Relaxed structures from a DFT study of the Σ37 (750)[001] symmetric tilt grain boundary in fcc Al

They can include metastable forms and reference structures, such as a clean host or a free molecule. Learned potentials proposed many of the starting structures, and made any amorphous part.

One form of the boundary (Al120), relaxed in r2SCAN:
120
Lattice="3.9947 0 0 0 17.1817 0 0 0 28.5036" pbc="T T T"
Al 0 12.787 0.027
Al 1.997 5.56 0.5
Al 0 15.563 0.595
Al 1.997 8.345 0.853
Al 0 1.161 1.087
Al 1.997 11.15 1.181
Al 0 3.955 1.661
Al 1.997 13.957 1.713
Al 0 6.711 2.113
Al 1.997 16.71 2.245
Al 0 9.487 2.398
Al 1.997 2.338 2.696
Al 0 12.343 2.732
Al 1.997 5.11 3.361
Al 0 15.098 3.423
Al 1.997 7.84 3.702
Al 0 0.666 3.842
Al 1.997 10.674 3.886
Al 0 3.535 4.5
Al 1.997 13.528 4.535
Al 0 6.206 5.105
Al 1.997 16.172 5.13
Al 0 9.045 5.176
Al 1.997 1.861 5.306
Al 0 11.884 5.314
Al 0 0.297 6.575
Al 1.997 4.507 6.575
Al 1.997 7.537 6.575
Al 1.997 10.403 6.575
Al 0 14.499 6.575
Al 1.997 1.861 7.844
Al 0 11.884 7.836
Al 0 6.206 8.045
Al 0 9.045 7.974
Al 1.997 16.172 8.02
Al 1.997 13.528 8.616
Al 0 3.535 8.651
Al 0 0.666 9.309
Al 1.997 10.674 9.265
Al 1.997 7.84 9.448
Al 0 15.098 9.728
Al 1.997 5.11 9.79
Al 0 12.343 10.418
Al 1.997 2.338 10.454
Al 0 9.487 10.752
Al 1.997 16.71 10.906
Al 0 6.711 11.038
Al 1.997 13.957 11.438
Al 0 3.955 11.49
Al 1.997 11.15 11.97
Al 0 1.161 12.063
Al 1.997 8.345 12.298
Al 0 15.563 12.556
Al 1.997 5.56 12.65
Al 0 12.787 13.124
Al 1.997 2.785 13.185
Al 0 9.991 13.539
Al 1.997 0 13.701
Al 0 7.19 13.864
Al 1.997 14.396 14.217
Al 0 4.394 14.279
Al 0 1.618 14.846
Al 1.997 11.622 14.752
Al 1.997 8.837 15.104
Al 0 16.021 15.339
Al 1.997 6.032 15.433
Al 0 13.226 15.913
Al 1.997 3.225 15.965
Al 0 10.47 16.365
Al 1.997 0.472 16.496
Al 0 7.695 16.65
Al 1.997 14.843 16.948
Al 0 4.838 16.984
Al 1.997 12.072 17.612
Al 0 2.084 17.674
Al 1.997 9.341 17.954
Al 1.997 6.507 18.138
Al 0 16.516 18.094
Al 1.997 3.653 18.786
Al 0 13.647 18.752
Al 1.997 1.01 19.382
Al 0 8.137 19.428
Al 0 10.976 19.357
Al 0 5.297 19.566
Al 1.997 15.321 19.558
Al 0 2.683 20.827
Al 1.997 6.778 20.827
Al 1.997 9.645 20.827
Al 1.997 12.674 20.827
Al 0 16.884 20.827
Al 0 5.297 22.088
Al 1.997 15.321 22.096
Al 0 8.137 22.226
Al 1.997 1.01 22.272
Al 0 10.976 22.297
Al 1.997 3.653 22.868
Al 0 13.647 22.902
Al 1.997 6.507 23.517
Al 0 16.516 23.56
Al 1.997 9.341 23.7
Al 0 2.084 23.98
Al 1.997 12.072 24.042
Al 0 4.838 24.67
Al 1.997 14.843 24.706
Al 0 7.695 25.004
Al 1.997 0.472 25.158
Al 0 10.47 25.29
Al 1.997 3.225 25.69
Al 0 13.226 25.741
Al 1.997 6.032 26.222
Al 0 16.021 26.315
Al 1.997 8.837 26.55
Al 0 1.618 26.808
Al 1.997 11.622 26.902
Al 0 4.394 27.376
Al 1.997 14.396 27.437
Al 0 7.19 27.791
Al 1.997 0 27.953
Al 0 9.991 28.115
Al 1.997 2.785 28.469

One form of the boundary (Al234), relaxed in r2SCAN:
234
Lattice="7.9893 0 0 3.9947 17.1817 0 0 0 27.9364" pbc="T T T"
Al 2.007 5.765 0.318
Al 5.982 5.765 0.318
Al 3.995 15.785 0.32
Al 7.989 15.795 0.308
Al 1.997 8.591 0.608
Al 5.992 8.591 0.608
Al 3.995 1.386 0.909
Al 7.989 1.396 0.896
Al 6.002 11.416 0.899
Al 9.977 11.416 0.899
Al 6.003 14.19 1.423
Al 9.975 14.19 1.423
Al 3.995 4.148 1.487
Al 7.989 4.14 1.523
Al 3.995 6.937 1.884
Al 7.989 6.93 1.873
Al 5.985 16.957 2.011
Al 9.994 16.957 2.011
Al 3.995 9.763 2.129
Al 7.989 9.754 2.118
Al 3.995 12.582 2.44
Al 2 2.548 2.64
Al 5.99 2.548 2.64
Al 7.989 12.58 2.566
Al 2.002 5.302 3.144
Al 5.987 5.302 3.144
Al 3.995 15.317 3.138
Al 7.989 15.345 3.116
Al 1.991 8.095 3.395
Al 5.998 8.095 3.395
Al 6.021 10.942 3.631
Al 9.958 10.942 3.631
Al 3.995 0.934 3.675
Al 7.989 0.937 3.675
Al 6.008 13.734 4.259
Al 9.971 13.734 4.259
Al 3.995 3.695 4.383
Al 7.989 3.705 4.384
Al 3.995 6.442 4.737
Al 7.989 6.454 4.727
Al 5.971 16.448 4.802
Al 10.008 16.448 4.802
Al 3.995 9.268 4.857
Al 7.989 9.314 4.874
Al 3.995 12.088 5.044
Al 7.989 12.164 5.392
Al 1.984 2.12 5.514
Al 6.005 2.12 5.514
Al 7.989 14.859 5.956
Al 1.993 4.811 6.131
Al 5.997 4.811 6.131
Al 3.995 14.637 6.117
Al 1.995 7.705 6.196
Al 5.995 7.705 6.196
Al 3.995 0.449 6.313
Al 7.989 0.395 6.316
Al 5.979 10.585 6.292
Al 10 10.585 6.292
Al 3.995 3.103 7.592
Al 7.989 3.077 7.592
Al 3.995 6.171 7.592
Al 7.989 6.188 7.592
Al 3.995 9.081 7.592
Al 7.989 9.121 7.592
Al 3.995 12.065 7.592
Al 6.465 13.173 7.592
Al 9.513 13.173 7.592
Al 5.995 16.017 7.592
Al 9.984 16.017 7.592
Al 3.995 0.449 8.872
Al 7.989 0.395 8.869
Al 5.979 10.585 8.893
Al 10 10.585 8.893
Al 1.995 7.705 8.989
Al 5.995 7.705 8.989
Al 1.993 4.811 9.053
Al 5.997 4.811 9.053
Al 3.995 14.637 9.067
Al 7.989 14.859 9.229
Al 1.984 2.12 9.671
Al 6.005 2.12 9.671
Al 7.989 12.164 9.793
Al 3.995 12.088 10.141
Al 3.995 9.268 10.328
Al 7.989 9.314 10.31
Al 3.995 6.442 10.447
Al 5.971 16.448 10.383
Al 10.008 16.448 10.383
Al 7.989 6.454 10.458
Al 3.995 3.695 10.802
Al 7.989 3.705 10.801
Al 6.008 13.734 10.926
Al 9.971 13.734 10.926
Al 3.995 0.934 11.51
Al 7.989 0.937 11.51
Al 6.021 10.942 11.554
Al 9.958 10.942 11.554
Al 1.991 8.095 11.79
Al 5.998 8.095 11.79
Al 2.002 5.302 12.041
Al 5.987 5.302 12.041
Al 3.995 15.317 12.047
Al 7.989 15.345 12.069
Al 2 2.548 12.545
Al 5.99 2.548 12.545
Al 7.989 12.58 12.619
Al 3.995 12.582 12.745
Al 3.995 9.763 13.056
Al 7.989 9.754 13.067
Al 5.985 16.957 13.174
Al 9.994 16.957 13.174
Al 3.995 6.937 13.301
Al 7.989 6.93 13.312
Al 3.995 4.148 13.698
Al 7.989 4.14 13.662
Al 6.003 14.19 13.762
Al 9.975 14.19 13.762
Al 3.995 1.386 14.276
Al 7.989 1.396 14.288
Al 6.002 11.416 14.286
Al 9.977 11.416 14.286
Al 1.997 8.591 14.577
Al 5.992 8.591 14.577
Al 2.007 5.765 14.867
Al 5.982 5.765 14.867
Al 3.995 15.785 14.865
Al 7.989 15.795 14.877
Al 2.009 2.991 15.391
Al 5.981 2.991 15.391
Al 3.995 13.042 15.491
Al 7.989 13.034 15.455
Al 3.995 10.252 15.841
Al 7.989 10.245 15.852
Al 1.99 0.224 15.979
Al 5.999 0.224 15.979
Al 3.995 7.428 16.086
Al 7.989 7.419 16.097
Al 7.989 4.6 16.408
Al 3.995 4.602 16.534
Al 5.994 14.634 16.608
Al 9.984 14.634 16.608
Al 3.995 1.836 17.084
Al 7.989 1.865 17.106
Al 5.996 11.88 17.112
Al 9.982 11.88 17.112
Al 5.986 9.087 17.363
Al 9.993 9.087 17.363
Al 2.026 6.239 17.599
Al 5.963 6.239 17.599
Al 3.995 16.245 17.643
Al 7.989 16.247 17.643
Al 2.013 3.448 18.227
Al 5.976 3.448 18.227
Al 3.995 13.476 18.352
Al 7.989 13.487 18.351
Al 3.995 10.727 18.695
Al 7.989 10.74 18.706
Al 1.976 0.734 18.77
Al 6.013 0.734 18.77
Al 3.995 7.868 18.843
Al 7.989 7.914 18.825
Al 7.989 5.094 19.012
Al 3.995 5.018 19.36
Al 5.979 15.062 19.482
Al 10 15.062 19.482
Al 3.995 2.323 19.924
Al 7.989 2.544 20.086
Al 5.987 12.371 20.1
Al 9.991 12.371 20.1
Al 5.989 9.477 20.164
Al 9.989 9.477 20.164
Al 1.984 6.597 20.26
Al 6.005 6.597 20.26
Al 7.989 16.733 20.281
Al 3.995 16.787 20.284
Al 2 1.165 21.561
Al 5.989 1.165 21.561
Al 2.471 4.008 21.561
Al 5.519 4.008 21.561
Al 7.989 5.117 21.561
Al 3.995 8.061 21.561
Al 7.989 8.101 21.561
Al 3.995 10.993 21.561
Al 7.989 11.011 21.561
Al 3.995 14.105 21.561
Al 7.989 14.078 21.561
Al 7.989 16.733 22.84
Al 3.995 16.787 22.837
Al 1.984 6.597 22.861
Al 6.005 6.597 22.861
Al 7.989 2.544 23.036
Al 5.989 9.477 22.957
Al 9.989 9.477 22.957
Al 5.987 12.371 23.022
Al 9.991 12.371 23.022
Al 3.995 2.323 23.197
Al 5.979 15.062 23.639
Al 10 15.062 23.639
Al 3.995 5.018 23.761
Al 7.989 5.094 24.109
Al 3.995 7.868 24.279
Al 7.989 7.914 24.296
Al 1.976 0.734 24.351
Al 6.013 0.734 24.351
Al 3.995 10.727 24.426
Al 7.989 10.74 24.416
Al 3.995 13.476 24.769
Al 7.989 13.487 24.77
Al 2.013 3.448 24.894
Al 5.976 3.448 24.894
Al 2.026 6.239 25.522
Al 5.963 6.239 25.522
Al 3.995 16.245 25.478
Al 7.989 16.247 25.478
Al 5.986 9.087 25.758
Al 9.993 9.087 25.758
Al 3.995 1.836 26.037
Al 7.989 1.865 26.015
Al 5.996 11.88 26.009
Al 9.982 11.88 26.009
Al 5.994 14.634 26.513
Al 9.984 14.634 26.513
Al 3.995 4.602 26.587
Al 7.989 4.6 26.713
Al 3.995 7.428 27.035
Al 7.989 7.419 27.024
Al 1.99 0.224 27.142
Al 5.999 0.224 27.142
Al 7.989 10.245 27.269
Al 3.995 10.252 27.28
Al 3.995 13.042 27.63
Al 2.009 2.991 27.73
Al 5.981 2.991 27.73
Al 7.989 13.034 27.666

One form of the boundary (Al240), relaxed in r2SCAN:
240
Lattice="7.9893 0 0 3.9947 17.1817 0 0 0 28.6679" pbc="T T T"
Al 5.976 14.279 0.279
Al 10.003 14.279 0.279
Al 3.995 7.075 0.437
Al 7.989 7.09 0.438
Al 5.999 17.059 0.741
Al 9.98 17.059 0.741
Al 3.995 9.859 0.849
Al 7.989 9.872 0.849
Al 1.986 2.669 1.146
Al 6.003 2.669 1.146
Al 7.989 12.665 1.318
Al 3.995 12.665 1.394
Al 1.984 5.468 1.632
Al 6.005 5.468 1.632
Al 3.995 15.443 1.941
Al 7.989 15.422 1.945
Al 2.001 8.239 2.052
Al 5.988 8.239 2.052
Al 7.989 1.018 2.34
Al 3.995 1.025 2.351
Al 5.968 11.033 2.451
Al 10.011 11.033 2.451
Al 3.995 3.864 2.694
Al 7.989 3.865 2.814
Al 5.979 13.829 3.11
Al 10 13.829 3.11
Al 3.995 6.62 3.281
Al 7.989 6.636 3.283
Al 7.989 9.373 3.634
Al 6.008 16.546 3.596
Al 9.97 16.546 3.596
Al 3.995 9.405 3.651
Al 1.966 2.215 3.884
Al 6.024 2.215 3.884
Al 7.989 12.176 3.924
Al 3.995 12.255 4.243
Al 1.988 5.054 4.495
Al 6.002 5.054 4.495
Al 3.995 14.965 4.842
Al 2.031 7.778 4.923
Al 5.959 7.778 4.923
Al 7.989 14.747 4.991
Al 3.995 0.498 5.121
Al 7.989 0.584 5.134
Al 5.988 10.634 5.143
Al 9.99 10.634 5.143
Al 3.995 3.385 5.286
Al 7.989 3.501 5.653
Al 7.989 6.269 6.184
Al 3.995 6.032 6.364
Al 3.995 9.035 6.423
Al 7.989 9.06 6.411
Al 7.989 12.076 6.474
Al 5.524 13.216 6.48
Al 10.455 13.216 6.48
Al 5.987 16.118 6.486
Al 9.991 16.118 6.486
Al 2.015 1.89 6.551
Al 5.974 1.89 6.551
Al 3.995 3.468 7.827
Al 1.537 4.62 7.827
Al 6.452 4.62 7.827
Al 1.999 7.528 7.817
Al 5.99 7.528 7.817
Al 6.003 10.486 7.75
Al 9.976 10.486 7.75
Al 3.995 0.42 7.885
Al 7.989 0.495 7.888
Al 7.989 14.625 7.945
Al 3.995 14.872 8.124
Al 3.995 12.089 8.655
Al 7.989 11.991 9.015
Al 2.005 2.041 9.161
Al 5.984 2.041 9.161
Al 3.995 9.142 9.163
Al 7.989 9.134 9.186
Al 3.995 6.172 9.321
Al 6.02 16.372 9.384
Al 9.959 16.372 9.384
Al 7.989 6.362 9.454
Al 5.976 13.648 9.811
Al 10.003 13.648 9.811
Al 7.989 3.656 10.06
Al 3.995 3.595 10.376
Al 5.955 10.809 10.417
Al 10.024 10.809 10.417
Al 3.995 0.783 10.674
Al 7.989 0.819 10.651
Al 2.025 7.956 10.703
Al 5.965 7.956 10.703
Al 3.995 15.24 11.025
Al 7.989 15.204 11.022
Al 1.98 5.24 11.192
Al 6.009 5.24 11.192
Al 3.995 12.46 11.493
Al 7.989 12.453 11.61
Al 1.974 2.446 11.852
Al 6.015 2.446 11.852
Al 3.995 9.608 11.964
Al 7.989 9.622 11.95
Al 5.992 16.833 12.252
Al 9.986 16.833 12.252
Al 3.995 6.829 12.36
Al 7.989 6.859 12.358
Al 5.981 14.061 12.672
Al 9.998 14.061 12.672
Al 7.989 4.08 12.908
Al 3.995 4.074 12.985
Al 5.982 11.261 13.157
Al 9.996 11.261 13.157
Al 3.995 1.282 13.456
Al 7.989 1.273 13.455
Al 1.996 8.471 13.562
Al 5.993 8.471 13.562
Al 3.995 15.679 13.868
Al 7.989 15.673 13.865
Al 1.982 5.692 14.024
Al 6.007 5.692 14.024
Al 3.995 12.884 14.318
Al 7.989 12.891 14.319
Al 1.981 2.902 14.613
Al 6.008 2.902 14.613
Al 3.995 10.091 14.772
Al 7.989 10.107 14.771
Al 2.004 0.123 15.075
Al 5.985 0.123 15.075
Al 3.995 7.31 15.183
Al 7.989 7.323 15.183
Al 5.981 14.513 15.48
Al 9.998 14.513 15.48
Al 3.995 4.517 15.652
Al 7.989 4.516 15.728
Al 5.979 11.714 15.966
Al 10 11.714 15.966
Al 7.989 1.739 16.275
Al 3.995 1.76 16.279
Al 5.996 8.942 16.386
Al 9.983 8.942 16.386
Al 3.995 16.163 16.674
Al 7.989 16.156 16.685
Al 1.973 6.148 16.785
Al 6.016 6.148 16.785
Al 7.989 13.317 17.028
Al 3.995 13.317 17.148
Al 1.984 3.353 17.444
Al 6.005 3.353 17.444
Al 3.995 10.546 17.616
Al 7.989 10.562 17.615
Al 2.014 0.636 17.93
Al 5.976 0.636 17.93
Al 3.995 7.809 17.968
Al 7.989 7.776 17.985
Al 5.96 14.967 18.218
Al 10.018 14.967 18.218
Al 3.995 5.006 18.258
Al 7.989 4.927 18.577
Al 5.982 12.128 18.829
Al 9.996 12.128 18.829
Al 7.989 2.217 19.176
Al 3.995 2.434 19.325
Al 6.025 9.404 19.257
Al 9.953 9.404 19.257
Al 1.994 6.547 19.477
Al 5.996 6.547 19.477
Al 3.995 16.597 19.468
Al 7.989 16.684 19.455
Al 7.989 13.797 19.62
Al 3.995 13.681 19.987
Al 3.995 10.912 20.518
Al 3.995 8.121 20.745
Al 7.989 11.15 20.698
Al 1.993 1.064 20.82
Al 5.997 1.064 20.82
Al 1.529 3.965 20.814
Al 6.46 3.965 20.814
Al 3.995 5.105 20.808
Al 7.989 8.147 20.757
Al 6.01 15.292 20.885
Al 9.969 15.292 20.885
Al 2.008 6.695 22.084
Al 5.981 6.695 22.084
Al 5.994 9.654 22.151
Al 9.984 9.654 22.151
Al 5.532 12.562 22.16
Al 10.447 12.562 22.16
Al 7.989 13.714 22.161
Al 3.995 16.687 22.222
Al 7.989 16.762 22.219
Al 3.995 2.557 22.279
Al 7.989 2.309 22.458
Al 7.989 5.092 22.989
Al 3.995 5.19 23.349
Al 3.995 8.048 23.52
Al 7.989 8.039 23.497
Al 6 15.141 23.495
Al 9.979 15.141 23.495
Al 2.025 0.81 23.717
Al 5.964 0.81 23.717
Al 7.989 11.01 23.655
Al 3.995 10.819 23.788
Al 1.981 3.534 24.145
Al 6.008 3.534 24.145
Al 3.995 13.526 24.394
Al 7.989 13.586 24.71
Al 1.96 6.373 24.751
Al 6.029 6.373 24.751
Al 6.019 9.225 25.037
Al 9.959 9.225 25.037
Al 3.995 16.363 24.985
Al 7.989 16.399 25.008
Al 7.989 1.941 25.359
Al 3.995 1.978 25.356
Al 5.975 11.942 25.526
Al 10.004 11.942 25.526
Al 7.989 4.721 25.826
Al 3.995 4.728 25.944
Al 5.969 14.736 26.186
Al 10.01 14.736 26.186
Al 3.995 7.56 26.284
Al 7.989 7.574 26.298
Al 1.998 0.349 26.586
Al 5.991 0.349 26.586
Al 3.995 10.323 26.692
Al 7.989 10.353 26.694
Al 1.986 3.12 27.006
Al 6.003 3.12 27.006
Al 3.995 13.101 27.242
Al 7.989 13.108 27.319
Al 1.987 5.92 27.491
Al 6.002 5.92 27.491
Al 3.995 15.909 27.789
Al 7.989 15.899 27.79
Al 5.991 8.711 27.896
Al 9.988 8.711 27.896
Al 3.995 1.509 28.199
Al 7.989 1.503 28.202
Al 5.977 11.49 28.358
Al 10.002 11.49 28.358
Al 3.995 4.291 28.653
Al 7.989 4.297 28.652

One form of the boundary (Al120), relaxed in r2SCAN:
120
Lattice="3.9947 0 0 0 17.1817 0 0 0 28.5168" pbc="T T T"
Al 1.997 5.797 0.403
Al 1.997 8.594 0.712
Al 0 15.782 0.665
Al 1.997 11.388 1.089
Al 0 1.381 1.157
Al 0 4.171 1.612
Al 1.997 14.173 1.739
Al 0 6.953 1.966
Al 0 9.743 2.272
Al 1.997 16.937 2.326
Al 0 12.559 2.705
Al 1.997 2.554 2.771
Al 1.997 5.345 3.221
Al 1.997 8.112 3.526
Al 0 15.312 3.474
Al 1.997 10.904 3.818
Al 0 0.898 3.947
Al 0 3.754 4.423
Al 1.997 13.722 4.542
Al 0 6.516 4.831
Al 0 9.258 5.059
Al 1.997 16.379 5.184
Al 0 12.069 5.304
Al 1.997 2.136 5.484
Al 1.997 4.961 6.11
Al 1.997 7.703 6.419
Al 1.997 10.508 6.51
Al 0 14.596 6.589
Al 0 0.442 6.678
Al 0 3.446 7.272
Al 0 6.16 7.849
Al 0 11.841 7.823
Al 0 9.014 7.876
Al 1.997 16.129 8.041
Al 1.997 1.81 8.082
Al 1.997 13.451 8.605
Al 1.997 10.531 9.211
Al 1.997 4.595 9.306
Al 1.997 7.618 9.292
Al 0 0.498 9.431
Al 0 14.949 9.747
Al 0 12.166 10.403
Al 1.997 2.084 10.628
Al 0 9.252 10.646
Al 0 6.382 10.789
Al 1.997 16.49 10.99
Al 0 3.736 11.421
Al 1.997 13.762 11.445
Al 1.997 10.921 11.905
Al 1.997 8.065 12.136
Al 0 0.935 12.173
Al 1.997 5.321 12.527
Al 0 15.344 12.615
Al 0 12.569 13.097
Al 1.997 2.567 13.265
Al 0 9.735 13.42
Al 0 6.946 13.729
Al 1.997 16.954 13.791
Al 0 4.178 14.242
Al 1.997 14.178 14.25
Al 1.997 11.384 14.661
Al 0 1.399 14.924
Al 1.997 8.588 14.971
Al 1.997 5.793 15.347
Al 0 15.801 15.415
Al 0 13.01 15.871
Al 1.997 3.009 15.997
Al 0 10.229 16.224
Al 0 7.439 16.53
Al 1.997 0.244 16.584
Al 0 4.623 16.964
Al 1.997 14.628 17.029
Al 1.997 11.837 17.479
Al 0 1.869 17.732
Al 1.997 9.07 17.784
Al 1.997 6.278 18.076
Al 0 16.284 18.205
Al 0 13.427 18.682
Al 1.997 3.46 18.801
Al 0 10.665 19.089
Al 0 7.924 19.318
Al 1.997 0.802 19.443
Al 0 5.113 19.562
Al 1.997 15.046 19.743
Al 1.997 12.221 20.368
Al 1.997 9.479 20.678
Al 0 2.585 20.848
Al 1.997 6.673 20.768
Al 0 16.74 20.936
Al 0 13.736 21.53
Al 0 5.34 22.082
Al 0 8.167 22.134
Al 0 11.022 22.107
Al 1.997 1.052 22.299
Al 1.997 15.372 22.341
Al 1.997 3.731 22.863
Al 1.997 6.65 23.469
Al 1.997 9.563 23.551
Al 1.997 12.587 23.564
Al 0 16.684 23.689
Al 0 2.232 24.005
Al 0 5.016 24.662
Al 0 7.93 24.905
Al 1.997 15.098 24.887
Al 0 10.8 25.047
Al 1.997 0.692 25.249
Al 1.997 3.42 25.703
Al 0 13.445 25.68
Al 1.997 6.261 26.163
Al 1.997 9.117 26.395
Al 0 16.246 26.431
Al 1.997 11.861 26.785
Al 0 1.837 26.873
Al 0 4.613 27.356
Al 1.997 14.615 27.524
Al 0 7.447 27.678
Al 1.997 0.228 28.049
Al 0 10.236 27.988
Al 1.997 3.003 28.509
Al 0 13.003 28.501

One form of the boundary (Al118), relaxed in r2SCAN:
118
Lattice="3.9947 0 0 0 17.1817 0 0 0 28.0793" pbc="T T T"
Al 0 7.08 0.131
Al 1.997 14.232 0.094
Al 1.997 17.051 0.347
Al 1.997 2.699 0.622
Al 0 9.851 0.745
Al 1.997 5.488 1.193
Al 0 12.609 1.312
Al 0 15.393 1.634
Al 0 1.024 1.846
Al 1.997 8.237 1.846
Al 0 3.871 2.184
Al 1.997 11.01 2.468
Al 0 6.611 2.939
Al 1.997 13.774 2.932
Al 1.997 16.552 3.145
Al 1.997 2.2 3.325
Al 0 9.386 3.514
Al 1.997 5.03 4.004
Al 0 12.179 4.191
Al 0 14.931 4.519
Al 0 0.559 4.602
Al 1.997 7.681 4.668
Al 0 3.38 4.768
Al 1.997 10.61 5.338
Al 1.997 13.326 5.941
Al 1.997 1.867 6.005
Al 0 5.914 6.038
Al 1.997 16.217 5.981
Al 0 8.894 6.141
Al 0 3.265 7.286
Al 0 0.442 7.381
Al 0 11.696 7.395
Al 0 14.743 7.398
Al 1.997 7.531 7.485
Al 1.997 4.881 8.066
Al 1.997 2.017 8.69
Al 0 9.156 8.716
Al 1.997 16.333 8.799
Al 1.997 13.457 8.89
Al 0 6.409 9.186
Al 1.997 10.81 9.556
Al 0 3.669 9.861
Al 0 0.79 10.13
Al 1.997 8.035 10.307
Al 0 15.127 10.278
Al 0 12.392 10.666
Al 1.997 5.283 10.885
Al 1.997 2.465 11.378
Al 0 9.656 11.402
Al 1.997 16.798 11.603
Al 1.997 14.004 11.869
Al 0 6.88 11.993
Al 1.997 11.253 12.423
Al 0 4.113 12.559
Al 0 1.291 12.884
Al 1.997 8.494 13.089
Al 0 15.647 13.119
Al 0 12.85 13.504
Al 1.997 5.728 13.679
Al 1.997 2.95 14.134
Al 0 10.102 14.17
Al 1.997 0.13 14.387
Al 1.997 14.482 14.662
Al 0 7.33 14.784
Al 1.997 11.694 15.232
Al 0 4.572 15.352
Al 0 1.789 15.673
Al 1.997 8.944 15.885
Al 0 16.158 15.885
Al 0 13.311 16.224
Al 1.997 6.171 16.508
Al 1.997 3.408 16.972
Al 0 10.57 16.979
Al 1.997 0.629 17.185
Al 1.997 14.982 17.365
Al 0 7.796 17.553
Al 1.997 12.152 18.044
Al 0 5.003 18.231
Al 0 2.251 18.559
Al 0 16.623 18.642
Al 1.997 9.501 18.708
Al 0 13.802 18.808
Al 1.997 6.572 19.377
Al 1.997 0.964 20.02
Al 1.997 3.855 19.98
Al 1.997 15.314 20.045
Al 0 11.267 20.077
Al 0 8.288 20.18
Al 0 13.917 21.326
Al 0 2.438 21.438
Al 0 5.485 21.435
Al 0 16.74 21.42
Al 1.997 9.651 21.524
Al 1.997 12.3 22.105
Al 1.997 15.165 22.73
Al 1.997 0.848 22.838
Al 0 8.026 22.755
Al 1.997 3.725 22.93
Al 0 10.773 23.225
Al 1.997 6.372 23.596
Al 0 13.512 23.901
Al 0 16.392 24.17
Al 0 2.055 24.317
Al 1.997 9.147 24.347
Al 0 4.79 24.706
Al 1.997 11.899 24.925
Al 0 7.525 25.441
Al 1.997 14.716 25.417
Al 1.997 0.383 25.642
Al 1.997 3.178 25.909
Al 0 10.301 26.033
Al 1.997 5.928 26.463
Al 0 13.068 26.599
Al 0 15.89 26.923
Al 1.997 8.688 27.128
Al 0 1.534 27.159
Al 0 4.332 27.544
Al 1.997 11.453 27.719

The cleaved cell (Al120), relaxed in r2SCAN with forces of up to 0.13 eV/Å left:
120
Lattice="3.9947 0 0 0 17.1817 0 0 0 41.5036" pbc="T T F"
Al 1.998 10.195 6.96
Al 0 0.182 7.166
Al 1.998 7.481 7.416
Al 0 14.656 7.639
Al 1.998 4.708 7.785
Al 0 11.877 7.874
Al 1.998 1.887 8.055
Al 0 9.067 8.521
Al 1.998 16.254 8.739
Al 0 6.288 8.917
Al 1.998 13.466 9.144
Al 0 3.489 9.279
Al 1.998 10.714 9.64
Al 0 0.72 9.832
Al 1.998 7.897 10.142
Al 0 15.063 10.369
Al 1.998 5.089 10.519
Al 0 12.295 10.775
Al 1.998 2.308 10.919
Al 0 9.517 11.26
Al 1.998 16.698 11.46
Al 0 6.715 11.679
Al 1.998 13.904 11.94
Al 0 3.914 12.062
Al 1.998 11.144 12.402
Al 0 1.138 12.568
Al 1.998 8.358 12.856
Al 0 15.528 13.09
Al 1.998 5.541 13.258
Al 0 12.752 13.591
Al 1.998 2.747 13.725
Al 0 9.995 14.059
Al 1.998 17.164 14.246
Al 0 7.191 14.448
Al 1.998 14.373 14.73
Al 0 4.373 14.841
Al 1.998 11.614 15.254
Al 0 1.599 15.376
Al 1.998 8.842 15.647
Al 0 16.003 15.856
Al 1.998 6.023 15.98
Al 0 13.214 16.395
Al 1.998 3.214 16.489
Al 0 10.472 16.877
Al 1.998 0.454 17.021
Al 0 7.688 17.177
Al 0 4.823 17.515
Al 1.998 14.82 17.457
Al 1.998 12.071 18.102
Al 0 2.07 18.178
Al 1.998 9.336 18.452
Al 0 16.492 18.596
Al 1.998 6.502 18.655
Al 0 13.641 19.241
Al 1.998 3.64 19.296
Al 1.998 0.991 19.881
Al 0 8.139 19.94
Al 0 10.981 19.856
Al 0 5.289 20.086
Al 1.998 15.298 20.076
Al 0 2.67 21.344
Al 1.998 6.784 21.336
Al 1.998 9.659 21.337
Al 1.998 12.672 21.343
Al 0 16.874 21.333
Al 0 5.302 22.6
Al 1.998 15.325 22.617
Al 0 8.149 22.734
Al 1.998 1.002 22.788
Al 0 10.994 22.82
Al 1.998 3.653 23.376
Al 0 13.657 23.437
Al 1.998 6.51 24.021
Al 0 16.509 24.076
Al 1.998 9.356 24.201
Al 0 2.08 24.47
Al 1.998 12.081 24.557
Al 0 4.841 25.165
Al 1.998 14.841 25.226
Al 0 7.709 25.487
Al 1.998 0.478 25.656
Al 0 10.49 25.784
Al 1.998 3.222 26.177
Al 0 13.223 26.256
Al 1.998 6.038 26.685
Al 0 16.012 26.802
Al 1.998 8.851 26.995
Al 0 1.617 27.272
Al 1.998 11.628 27.399
Al 0 4.383 27.838
Al 1.998 14.374 27.946
Al 0 7.2 28.229
Al 1.998 17.164 28.438
Al 0 10 28.616
Al 1.998 2.767 28.975
Al 0 12.773 29.1
Al 1.998 5.564 29.454
Al 0 15.542 29.584
Al 1.998 8.366 29.798
Al 0 1.149 30.068
Al 1.998 11.158 30.219
Al 0 3.949 30.614
Al 1.998 13.93 30.741
Al 0 6.741 30.971
Al 1.998 16.7 31.157
Al 0 9.541 31.337
Al 1.998 2.353 31.701
Al 0 12.349 31.857
Al 1.998 5.135 32.23
Al 0 15.111 32.37
Al 1.998 7.943 32.555
Al 0 0.708 32.792
Al 1.998 10.71 32.966
Al 0 3.539 33.474
Al 1.998 13.512 33.623
Al 0 6.359 33.708
Al 1.998 16.298 33.88
Al 0 9.127 34.063
Al 1.998 1.832 34.364
Al 0 11.834 34.543
